Relaxed crystal structures

K2BiCl5 (Pnma), relaxed in HSEsol:
{"group": "Pnma", "cell": {"a": 12.542, "b": 8.65, "c": 7.967}, "sites": [["K", "8d", 0.1699, 0.0052, 0.0611], ["Bi", "4c", 0.0039, 0.25, 0.5707], ["Cl", "4c", 0.0099, 0.25, 0.921], ["Cl", "4c", 0.1846, 0.25, 0.3808], ["Cl", "4c", 0.2953, 0.25, 0.8426], ["Cl", "8d", 0.0726, 0.5464, 0.6694]]}

K16YBi7Cl40 (Cm), relaxed in HSEsol:
{"group": "Cm", "cell": {"a": 15.906, "b": 17.249, "c": 14.835, "beta": 122.34}, "sites": [["K", "4b", 0, 0.1218, 0], ["K", "4b", 0.0005, 0.3776, 0.0003], ["K", "4b", 0.0602, 0.1218, 0.4985], ["K", "4b", 0.0609, 0.3777, 0.4992], ["K", "4b", 0.1704, 0.1279, 0.8401], ["K", "4b", 0.1701, 0.3725, 0.8397], ["K", "4b", 0.2304, 0.1274, 0.3393], ["K", "4b", 0.2316, 0.3724, 0.34], ["Y", "2a", 0.8271, 0, 0.1651], ["Bi", "2a", 0.3285, 0, 0.1653], ["Bi", "2a", 0.3989, 0, 0.6654], ["Bi", "2a", 0.8993, 0, 0.6658], ["Bi", "4b", 0.332, 0.2499, 0.6741], ["Bi", "4b", 0.4038, 0.2515, 0.1741], ["Cl", "2a", 0.0472, 0, 0.8747], ["Cl", "2a", 0.0717, 0, 0.66], ["Cl", "2a", 0.1501, 0, 0.1598], ["Cl", "2a", 0.2131, 0, 0.4853], ["Cl", "2a", 0.334, 0, 0.9849], ["Cl", "2a", 0.3892, 0, 0.3741], ["Cl", "2a", 0.5464, 0, 0.8742], ["Cl", "2a", 0.5716, 0, 0.6599], ["Cl", "2a", 0.6548, 0, 0.1587], ["Cl", "2a", 0.7136, 0, 0.4853], ["Cl", "2a", 0.832, 0, 0.99], ["Cl", "2a", 0.8885, 0, 0.37], ["Cl", "4b", 0.0179, 0.2502, 0.8543], ["Cl", "4b", 0.0816, 0.2497, 0.1793], ["Cl", "4b", 0.1592, 0.2499, 0.6791], ["Cl", "4b", 0.1845, 0.2499, 0.465], ["Cl", "4b", 0.245, 0.1488, 0.0972], ["Cl", "4b", 0.2468, 0.3554, 0.0982], ["Cl", "4b", 0.3173, 0.1018, 0.743], ["Cl", "4b", 0.3175, 0.3982, 0.7434], ["Cl", "4b", 0.3422, 0.2508, 0.965], ["Cl", "4b", 0.3977, 0.2503, 0.3542], ["Cl", "4b", 0.4139, 0.1482, 0.5968], ["Cl", "4b", 0.414, 0.3518, 0.597], ["Cl", "4b", 0.4847, 0.4, 0.2409], ["Cl", "4b", 0.487, 0.102, 0.2417]]}

K16Bi7GaCl40 (Cm), relaxed in HSEsol:
{"group": "Cm", "cell": {"a": 15.703, "b": 17.603, "c": 14.614, "beta": 121.27}, "sites": [["K", "4b", 0, 0.1209, 0], ["K", "4b", 0.0015, 0.3754, 0.9984], ["K", "4b", 0.0618, 0.127, 0.4979], ["K", "4b", 0.0649, 0.3786, 0.498], ["K", "4b", 0.3283, 0.3683, 0.1686], ["K", "4b", 0.331, 0.1257, 0.1602], ["K", "4b", 0.3962, 0.3717, 0.655], ["K", "4b", 0.3965, 0.1269, 0.6639], ["Bi", "2a", 0.1684, 0, 0.8357], ["Bi", "2a", 0.2295, 0, 0.3358], ["Bi", "2a", 0.6679, 0, 0.836], ["Bi", "4b", 0.1761, 0.2468, 0.3361], ["Bi", "4b", 0.233, 0.2504, 0.8277], ["Ga", "2a", 0.7043, 0, 0.3081], ["Cl", "2a", 0.0274, 0, 0.6274], ["Cl", "2a", 0.1696, 0, 0.1249], ["Cl", "2a", 0.229, 0, 0.5205], ["Cl", "2a", 0.3544, 0, 0.018], ["Cl", "2a", 0.4141, 0, 0.337], ["Cl", "2a", 0.4941, 0, 0.8421], ["Cl", "2a", 0.5213, 0, 0.6266], ["Cl", "2a", 0.6638, 0, 0.1249], ["Cl", "2a", 0.7402, 0, 0.4833], ["Cl", "2a", 0.8494, 0, 0.0212], ["Cl", "2a", 0.8632, 0, 0.347], ["Cl", "2a", 0.9921, 0, 0.837], ["Cl", "4b", 0.0486, 0.2521, 0.6481], ["Cl", "4b", 0.0755, 0.0996, 0.2697], ["Cl", "4b", 0.0967, 0.4007, 0.2654], ["Cl", "4b", 0.1504, 0.1471, 0.9037], ["Cl", "4b", 0.1512, 0.3532, 0.9052], ["Cl", "4b", 0.1668, 0.2444, 0.1452], ["Cl", "4b", 0.2238, 0.2479, 0.5418], ["Cl", "4b", 0.2499, 0.3984, 0.7576], ["Cl", "4b", 0.252, 0.1037, 0.761], ["Cl", "4b", 0.3215, 0.1415, 0.4073], ["Cl", "4b", 0.3332, 0.3307, 0.4107], ["Cl", "4b", 0.3774, 0.2505, 0.0363], ["Cl", "4b", 0.4072, 0.2519, 0.8215], ["Cl", "4b", 0.4861, 0.2422, 0.3186]]}

K16TlBi7Cl40 (Cm), relaxed in HSEsol:
{"group": "Cm", "cell": {"a": 15.901, "b": 17.345, "c": 14.709, "beta": 122.04}, "sites": [["K", "4b", 0, 0.1216, 0], ["K", "4b", 0.0011, 0.3767, 0.9999], ["K", "4b", 0.1043, 0.1295, 0.3418], ["K", "4b", 0.1097, 0.3723, 0.3417], ["K", "4b", 0.1696, 0.3723, 0.8395], ["K", "4b", 0.1706, 0.1293, 0.8386], ["K", "4b", 0.4374, 0.3766, 0.5022], ["K", "4b", 0.4436, 0.1235, 0.5051], ["Tl", "2a", 0.2654, 0, 0.6697], ["Bi", "2a", 0.3371, 0, 0.1688], ["Bi", "2a", 0.7702, 0, 0.6681], ["Bi", "2a", 0.836, 0, 0.1657], ["Bi", "4b", 0.2707, 0.2498, 0.1763], ["Bi", "4b", 0.3409, 0.2472, 0.6757], ["Cl", "2a", 0.0103, 0, 0.1628], ["Cl", "2a", 0.0949, 0, 0.657], ["Cl", "2a", 0.1541, 0, 0.9858], ["Cl", "2a", 0.2609, 0, 0.4987], ["Cl", "2a", 0.3272, 0, 0.867], ["Cl", "2a", 0.4865, 0, 0.3771], ["Cl", "2a", 0.5066, 0, 0.1566], ["Cl", "2a", 0.5896, 0, 0.6626], ["Cl", "2a", 0.6504, 0, 0.9847], ["Cl", "2a", 0.7732, 0, 0.4847], ["Cl", "2a", 0.8288, 0, 0.8778], ["Cl", "2a", 0.9804, 0, 0.3745], ["Cl", "4b", 0.0207, 0.2498, 0.6807], ["Cl", "4b", 0.0971, 0.2492, 0.1803], ["Cl", "4b", 0.1251, 0.2497, 0.9669], ["Cl", "4b", 0.1849, 0.1503, 0.6045], ["Cl", "4b", 0.1847, 0.3526, 0.5989], ["Cl", "4b", 0.2535, 0.3978, 0.2429], ["Cl", "4b", 0.2571, 0.1014, 0.2487], ["Cl", "4b", 0.2804, 0.247, 0.4652], ["Cl", "4b", 0.3387, 0.2504, 0.8593], ["Cl", "4b", 0.3522, 0.1477, 0.0991], ["Cl", "4b", 0.3528, 0.3516, 0.0992], ["Cl", "4b", 0.4231, 0.1023, 0.74], ["Cl", "4b", 0.4268, 0.3993, 0.7429], ["Cl", "4b", 0.4567, 0.2502, 0.3567]]}

RbK15Bi8Cl40 (P1), relaxed in HSEsol:
{"group": "P1", "cell": {"a": 11.791, "b": 14.874, "c": 14.883, "alpha": 64.85, "beta": 111.37, "gamma": 68.68}, "sites": [["Rb", "1a", 0.0074, 0.379, 0.4513], ["K", "1a", 0.9949, 0.1176, 0.0518], ["K", "1a", 0.9959, 0.5571, 0.1132], ["K", "1a", 0.0056, 0.9432, 0.3874], ["K", "1a", 0.4946, 0.6987, 0.6323], ["K", "1a", 0.5064, 0.8001, 0.869], ["K", "1a", 0.5064, 0.3631, 0.808], ["K", "1a", 0.4962, 0.1365, 0.6935], ["K", "1a", 0.0051, 0.8819, 0.9484], ["K", "1a", 0.9942, 0.6183, 0.5514], ["K", "1a", 0.9935, 0.0572, 0.6126], ["K", "1a", 0.0052, 0.4428, 0.8864], ["K", "1a", 0.4943, 0.1986, 0.1313], ["K", "1a", 0.5045, 0.3019, 0.3663], ["K", "1a", 0.5048, 0.8641, 0.3068], ["K", "1a", 0.494, 0.6374, 0.192], ["Bi", "1a", 0.2507, 0.0866, 0.9091], ["Bi", "1a", 0.7482, 0.4126, 0.592], ["Bi", "1a", 0.7502, 0.8416, 0.6625], ["Bi", "1a", 0.2491, 0.6584, 0.8371], ["Bi", "1a", 0.2505, 0.5886, 0.409], ["Bi", "1a", 0.7497, 0.9126, 0.0921], ["Bi", "1a", 0.7497, 0.3417, 0.1605], ["Bi", "1a", 0.2508, 0.1575, 0.3368], ["Cl", "1a", 0.2504, 0.9091, 0.0809], ["Cl", "1a", 0.7448, 0.5932, 0.4192], ["Cl", "1a", 0.7511, 0.6693, 0.8409], ["Cl", "1a", 0.2496, 0.8309, 0.6598], ["Cl", "1a", 0.2546, 0.0865, 0.7274], ["Cl", "1a", 0.7507, 0.4071, 0.7778], ["Cl", "1a", 0.7462, 0.5292, 0.1525], ["Cl", "1a", 0.2511, 0.9722, 0.3422], ["Cl", "1a", 0.249, 0.8056, 0.8984], ["Cl", "1a", 0.7499, 0.6945, 0.6014], ["Cl", "1a", 0.7499, 0.851, 0.9451], ["Cl", "1a", 0.2493, 0.65, 0.5558], ["Cl", "1a", 0.5477, 0.8551, 0.0737], ["Cl", "1a", 0.453, 0.6446, 0.4301], ["Cl", "1a", 0.4537, 0.9739, 0.597], ["Cl", "1a", 0.5454, 0.5245, 0.9008], ["Cl", "1a", 0.9532, 0.3213, 0.1046], ["Cl", "1a", 0.047, 0.177, 0.3926], ["Cl", "1a", 0.0459, 0.8485, 0.225], ["Cl", "1a", 0.9549, 0.6522, 0.2766], ["Cl", "1a", 0.2552, 0.4092, 0.584], ["Cl", "1a", 0.7497, 0.0903, 0.9195], ["Cl", "1a", 0.7504, 0.1697, 0.3399], ["Cl", "1a", 0.2488, 0.3308, 0.1579], ["Cl", "1a", 0.2502, 0.5931, 0.2236], ["Cl", "1a", 0.7502, 0.9078, 0.2773], ["Cl", "1a", 0.7498, 0.027, 0.6576], ["Cl", "1a", 0.2491, 0.4731, 0.842], ["Cl", "1a", 0.2557, 0.3033, 0.3991], ["Cl", "1a", 0.7505, 0.1931, 0.1014], ["Cl", "1a", 0.7435, 0.3528, 0.443], ["Cl", "1a", 0.2497, 0.1488, 0.0554], ["Cl", "1a", 0.5469, 0.3559, 0.5727], ["Cl", "1a", 0.4536, 0.1438, 0.9285], ["Cl", "1a", 0.4539, 0.4743, 0.0969], ["Cl", "1a", 0.5464, 0.0257, 0.4018], ["Cl", "1a", 0.9531, 0.822, 0.6056], ["Cl", "1a", 0.0467, 0.6782, 0.8941], ["Cl", "1a", 0.0463, 0.3471, 0.7235], ["Cl", "1a", 0.9542, 0.1518, 0.7752]]}

K16Bi7AlCl40 (Cm), relaxed in HSEsol:
{"group": "Cm", "cell": {"a": 15.706, "b": 17.6, "c": 14.598, "beta": 121.28}, "sites": [["K", "4b", 0, 0.1208, 0], ["K", "4b", 0.0019, 0.3753, 0.9989], ["K", "4b", 0.0619, 0.1267, 0.4973], ["K", "4b", 0.0654, 0.3786, 0.4979], ["K", "4b", 0.329, 0.3682, 0.1697], ["K", "4b", 0.3315, 0.1257, 0.1602], ["K", "4b", 0.396, 0.372, 0.6541], ["K", "4b", 0.3972, 0.127, 0.664], ["Bi", "2a", 0.169, 0, 0.836], ["Bi", "2a", 0.2298, 0, 0.3356], ["Bi", "2a", 0.6681, 0, 0.8362], ["Bi", "4b", 0.1761, 0.2469, 0.3357], ["Bi", "4b", 0.2334, 0.2503, 0.8274], ["Al", "2a", 0.7036, 0, 0.3063], ["Cl", "2a", 0.028, 0, 0.6275], ["Cl", "2a", 0.1699, 0, 0.1245], ["Cl", "2a", 0.2296, 0, 0.5207], ["Cl", "2a", 0.3551, 0, 0.0184], ["Cl", "2a", 0.4146, 0, 0.3373], ["Cl", "2a", 0.4948, 0, 0.843], ["Cl", "2a", 0.5215, 0, 0.6266], ["Cl", "2a", 0.6644, 0, 0.128], ["Cl", "2a", 0.7405, 0, 0.4791], ["Cl", "2a", 0.8494, 0, 0.0219], ["Cl", "2a", 0.8616, 0, 0.347], ["Cl", "2a", 0.9923, 0, 0.8368], ["Cl", "4b", 0.0488, 0.252, 0.6478], ["Cl", "4b", 0.0756, 0.0998, 0.2695], ["Cl", "4b", 0.098, 0.4016, 0.2653], ["Cl", "4b", 0.1508, 0.1472, 0.9037], ["Cl", "4b", 0.1515, 0.3531, 0.905], ["Cl", "4b", 0.1668, 0.2445, 0.1447], ["Cl", "4b", 0.2242, 0.2479, 0.5418], ["Cl", "4b", 0.2501, 0.3986, 0.7574], ["Cl", "4b", 0.2527, 0.1036, 0.7613], ["Cl", "4b", 0.3213, 0.1415, 0.4067], ["Cl", "4b", 0.3336, 0.3303, 0.4102], ["Cl", "4b", 0.3777, 0.2506, 0.0363], ["Cl", "4b", 0.4077, 0.2521, 0.8215], ["Cl", "4b", 0.4864, 0.242, 0.3188]]}

CsK15Bi8Cl40 (P1), relaxed in HSEsol:
{"group": "P1", "cell": {"a": 11.842, "b": 14.911, "c": 14.941, "alpha": 64.83, "beta": 111.45, "gamma": 68.66}, "sites": [["Cs", "1a", 0.0094, 0.3756, 0.4539], ["K", "1a", 0.9954, 0.1169, 0.0515], ["K", "1a", 0.9979, 0.5572, 0.1131], ["K", "1a", 0.0061, 0.9441, 0.3873], ["K", "1a", 0.4946, 0.6998, 0.6325], ["K", "1a", 0.5076, 0.7979, 0.8693], ["K", "1a", 0.5075, 0.3638, 0.8085], ["K", "1a", 0.4982, 0.1363, 0.6938], ["K", "1a", 0.0047, 0.882, 0.9485], ["K", "1a", 0.9938, 0.6187, 0.5511], ["K", "1a", 0.9919, 0.0569, 0.6127], ["K", "1a", 0.0049, 0.4427, 0.8853], ["K", "1a", 0.4941, 0.1993, 0.1302], ["K", "1a", 0.5031, 0.3021, 0.3628], ["K", "1a", 0.5048, 0.8654, 0.3062], ["K", "1a", 0.4936, 0.6376, 0.191], ["Bi", "1a", 0.252, 0.0855, 0.9106], ["Bi", "1a", 0.7462, 0.4126, 0.5928], ["Bi", "1a", 0.7507, 0.8414, 0.6624], ["Bi", "1a", 0.2484, 0.6584, 0.8366], ["Bi", "1a", 0.2512, 0.5905, 0.4097], ["Bi", "1a", 0.7494, 0.9132, 0.0924], ["Bi", "1a", 0.7498, 0.3415, 0.1576], ["Bi", "1a", 0.2523, 0.1561, 0.3351], ["Cl", "1a", 0.251, 0.9088, 0.0807], ["Cl", "1a", 0.7393, 0.5959, 0.4199], ["Cl", "1a", 0.7528, 0.6697, 0.8408], ["Cl", "1a", 0.249, 0.831, 0.6602], ["Cl", "1a", 0.2608, 0.0779, 0.7347], ["Cl", "1a", 0.7512, 0.4071, 0.7784], ["Cl", "1a", 0.7419, 0.5313, 0.146], ["Cl", "1a", 0.2532, 0.9711, 0.3411], ["Cl", "1a", 0.2481, 0.8046, 0.8984], ["Cl", "1a", 0.75, 0.6955, 0.6013], ["Cl", "1a", 0.7493, 0.8508, 0.9464], ["Cl", "1a", 0.2483, 0.6524, 0.555], ["Cl", "1a", 0.5497, 0.8547, 0.0773], ["Cl", "1a", 0.4526, 0.6451, 0.4322], ["Cl", "1a", 0.4537, 0.9725, 0.5948], ["Cl", "1a", 0.544, 0.5239, 0.899], ["Cl", "1a", 0.9524, 0.321, 0.1025], ["Cl", "1a", 0.0484, 0.1733, 0.3896], ["Cl", "1a", 0.0455, 0.8498, 0.2249], ["Cl", "1a", 0.9562, 0.6535, 0.2774], ["Cl", "1a", 0.2604, 0.4102, 0.5869], ["Cl", "1a", 0.7493, 0.0903, 0.9197], ["Cl", "1a", 0.751, 0.1706, 0.3385], ["Cl", "1a", 0.2472, 0.3312, 0.1552], ["Cl", "1a", 0.2505, 0.5937, 0.2248], ["Cl", "1a", 0.751, 0.9087, 0.2772], ["Cl", "1a", 0.7494, 0.0268, 0.6579], ["Cl", "1a", 0.2483, 0.4737, 0.841], ["Cl", "1a", 0.2629, 0.2992, 0.3991], ["Cl", "1a", 0.751, 0.1922, 0.1009], ["Cl", "1a", 0.7342, 0.3547, 0.4421], ["Cl", "1a", 0.2502, 0.1486, 0.0555], ["Cl", "1a", 0.5472, 0.3566, 0.5749], ["Cl", "1a", 0.4533, 0.1436, 0.9284], ["Cl", "1a", 0.4546, 0.4736, 0.0953], ["Cl", "1a", 0.5467, 0.0265, 0.401], ["Cl", "1a", 0.9526, 0.8228, 0.6055], ["Cl", "1a", 0.0471, 0.678, 0.8934], ["Cl", "1a", 0.0461, 0.3463, 0.7238], ["Cl", "1a", 0.9551, 0.1516, 0.7752]]}

K16Bi7ScCl40 (Cm), relaxed in HSEsol:
{"group": "Cm", "cell": {"a": 15.893, "b": 17.206, "c": 14.742, "beta": 122.02}, "sites": [["K", "4b", 0, 0.121, 0], ["K", "4b", 0, 0.3771, 0.0009], ["K", "4b", 0.0599, 0.1215, 0.4959], ["K", "4b", 0.0612, 0.3779, 0.4973], ["K", "4b", 0.1683, 0.3729, 0.8401], ["K", "4b", 0.1699, 0.1284, 0.8391], ["K", "4b", 0.2312, 0.1271, 0.3378], ["K", "4b", 0.2318, 0.372, 0.3354], ["Bi", "2a", 0.3305, 0, 0.1644], ["Bi", "2a", 0.3975, 0, 0.6629], ["Bi", "2a", 0.8986, 0, 0.6647], ["Bi", "4b", 0.3311, 0.2499, 0.6731], ["Bi", "4b", 0.4028, 0.2545, 0.1732], ["Sc", "2a", 0.828, 0, 0.1662], ["Cl", "2a", 0.0471, 0, 0.8737], ["Cl", "2a", 0.07, 0, 0.6567], ["Cl", "2a", 0.1511, 0, 0.159], ["Cl", "2a", 0.2114, 0, 0.4824], ["Cl", "2a", 0.3334, 0, 0.9816], ["Cl", "2a", 0.3902, 0, 0.3738], ["Cl", "2a", 0.5418, 0, 0.8712], ["Cl", "2a", 0.5713, 0, 0.6591], ["Cl", "2a", 0.6605, 0, 0.154], ["Cl", "2a", 0.7144, 0, 0.4831], ["Cl", "2a", 0.8252, 0, 0.9966], ["Cl", "2a", 0.8864, 0, 0.36], ["Cl", "4b", 0.0171, 0.2505, 0.8536], ["Cl", "4b", 0.0813, 0.2476, 0.1784], ["Cl", "4b", 0.158, 0.2506, 0.6776], ["Cl", "4b", 0.185, 0.2499, 0.4637], ["Cl", "4b", 0.2461, 0.15, 0.0975], ["Cl", "4b", 0.2505, 0.3588, 0.1045], ["Cl", "4b", 0.315, 0.102, 0.7409], ["Cl", "4b", 0.3175, 0.3986, 0.7444], ["Cl", "4b", 0.3412, 0.2528, 0.9634], ["Cl", "4b", 0.3994, 0.2506, 0.3556], ["Cl", "4b", 0.4133, 0.1485, 0.595], ["Cl", "4b", 0.4131, 0.352, 0.5949], ["Cl", "4b", 0.4797, 0.4042, 0.2344], ["Cl", "4b", 0.4872, 0.1019, 0.2384]]}

K16Bi7InCl40 (Cm), relaxed in HSEsol:
{"group": "Cm", "cell": {"a": 15.876, "b": 17.32, "c": 14.705, "beta": 121.92}, "sites": [["K", "4b", 0, 0.1216, 0], ["K", "4b", 0.0004, 0.3773, 0.0004], ["K", "4b", 0.0592, 0.3776, 0.4961], ["K", "4b", 0.062, 0.1236, 0.4969], ["K", "4b", 0.3304, 0.1271, 0.1602], ["K", "4b", 0.3301, 0.3708, 0.1629], ["K", "4b", 0.3914, 0.1278, 0.6588], ["K", "4b", 0.3959, 0.3712, 0.6578], ["Bi", "2a", 0.1649, 0, 0.835], ["Bi", "2a", 0.2298, 0, 0.3326], ["Bi", "2a", 0.6636, 0, 0.8321], ["Bi", "4b", 0.1607, 0.253, 0.3251], ["Bi", "4b", 0.2304, 0.2501, 0.8242], ["In", "2a", 0.7307, 0, 0.3278], ["Cl", "2a", 0.0218, 0, 0.6268], ["Cl", "2a", 0.1711, 0, 0.123], ["Cl", "2a", 0.2276, 0, 0.5162], ["Cl", "2a", 0.351, 0, 0.016], ["Cl", "2a", 0.4107, 0, 0.3381], ["Cl", "2a", 0.493, 0, 0.8423], ["Cl", "2a", 0.5147, 0, 0.6234], ["Cl", "2a", 0.674, 0, 0.1344], ["Cl", "2a", 0.7425, 0, 0.5003], ["Cl", "2a", 0.8468, 0, 0.0149], ["Cl", "2a", 0.8999, 0, 0.3457], ["Cl", "2a", 0.9905, 0, 0.8378], ["Cl", "4b", 0.0444, 0.2499, 0.6437], ["Cl", "4b", 0.0736, 0.1008, 0.2592], ["Cl", "4b", 0.081, 0.4013, 0.2625], ["Cl", "4b", 0.148, 0.1484, 0.9016], ["Cl", "4b", 0.1488, 0.3523, 0.902], ["Cl", "4b", 0.1615, 0.2494, 0.1407], ["Cl", "4b", 0.2204, 0.2525, 0.5349], ["Cl", "4b", 0.2441, 0.3986, 0.7522], ["Cl", "4b", 0.2477, 0.1023, 0.7577], ["Cl", "4b", 0.314, 0.351, 0.3936], ["Cl", "4b", 0.3154, 0.148, 0.4006], ["Cl", "4b", 0.3758, 0.2499, 0.0336], ["Cl", "4b", 0.4038, 0.2509, 0.8199], ["Cl", "4b", 0.4799, 0.2481, 0.3191]]}

K16LuBi7Cl40 (Cm), relaxed in HSEsol:
{"group": "Cm", "cell": {"a": 15.901, "b": 17.231, "c": 14.809, "beta": 122.25}, "sites": [["K", "4b", 0, 0.1215, 0], ["K", "4b", 0.0006, 0.3775, 0.0006], ["K", "4b", 0.0602, 0.1217, 0.498], ["K", "4b", 0.0611, 0.3777, 0.4988], ["K", "4b", 0.1699, 0.3727, 0.84], ["K", "4b", 0.1705, 0.128, 0.84], ["K", "4b", 0.2307, 0.1273, 0.339], ["K", "4b", 0.2318, 0.3724, 0.3388], ["Lu", "2a", 0.8279, 0, 0.1658], ["Bi", "2a", 0.3292, 0, 0.1652], ["Bi", "2a", 0.3986, 0, 0.6648], ["Bi", "2a", 0.8992, 0, 0.6656], ["Bi", "4b", 0.3319, 0.2499, 0.6738], ["Bi", "4b", 0.4038, 0.2524, 0.174], ["Cl", "2a", 0.0473, 0, 0.8746], ["Cl", "2a", 0.0713, 0, 0.6592], ["Cl", "2a", 0.1506, 0, 0.1596], ["Cl", "2a", 0.2127, 0, 0.4847], ["Cl", "2a", 0.3341, 0, 0.9842], ["Cl", "2a", 0.3896, 0, 0.3741], ["Cl", "2a", 0.5452, 0, 0.8734], ["Cl", "2a", 0.5717, 0, 0.6598], ["Cl", "2a", 0.6567, 0, 0.1574], ["Cl", "2a", 0.714, 0, 0.4848], ["Cl", "2a", 0.8304, 0, 0.992], ["Cl", "2a", 0.8882, 0, 0.3674], ["Cl", "4b", 0.0179, 0.2503, 0.8541], ["Cl", "4b", 0.0817, 0.249, 0.1791], ["Cl", "4b", 0.159, 0.2501, 0.6788], ["Cl", "4b", 0.1847, 0.2498, 0.4647], ["Cl", "4b", 0.2455, 0.1493, 0.0975], ["Cl", "4b", 0.2484, 0.3569, 0.1003], ["Cl", "4b", 0.3168, 0.1018, 0.7426], ["Cl", "4b", 0.3177, 0.3983, 0.7438], ["Cl", "4b", 0.3421, 0.2514, 0.9648], ["Cl", "4b", 0.3983, 0.2505, 0.3547], ["Cl", "4b", 0.4138, 0.1483, 0.5962], ["Cl", "4b", 0.4137, 0.3518, 0.5963], ["Cl", "4b", 0.4836, 0.4014, 0.2393], ["Cl", "4b", 0.4873, 0.102, 0.241]]}
